Relaxed structures from a DFT study of the gas-phase protolysis MoO2F2 + CH3OH → MoO2(CH3O)F + HF

They can include metastable forms and fragments. Learned potentials proposed many of the starting structures.

A free molecule (1 C, 1 F, 3 H, 1 Mo and 3 O atoms, singlet), relaxed in ωB97X-D3(BJ):
9
pbc="F F F"
Mo 0.18 1.175 0.858
C -0.202 -1.189 -0.981
H 0.223 -1.784 -0.157
H -1.214 -1.553 -1.216
H 0.436 -1.285 -1.873
O -0.284 0.185 -0.621
F -1.346 1.814 1.693
O 1.165 2.44 0.396
O 1.041 0.199 1.901
